Relaxed point defects in ScCu2Si2 (I4/mmm)

Each is one defect in a periodic cell, named by the atoms that it adds and removes. Nearby atoms may have rearranged, and its site needn't be the most stable one. Unless it was free, the lattice is the bulk crystal's, which may come from another functional.

One interstitial H atom (Cu4HSc2Si4), relaxed in r2SCAN with the lattice free:
11
Lattice="3.8351 3.824 -0.0027 3.8423 -3.8313 0.0044 1.92 -1.9109 -5.0142" pbc="T T T"
Sc 1.926 -1.886 -4.99
Sc 5.759 -1.88 -5.01
H 3.842 -1.652 -4.075
Si 7.687 -0.051 -3.826
Si 3.834 0.099 -3.834
Cu 5.764 -3.776 -2.467
Cu 5.76 0.059 -2.495
Cu 3.837 -1.912 -2.396
Cu 3.846 1.942 -2.418
Si 1.918 -1.868 -1.094
Si 5.768 -1.842 -1.118
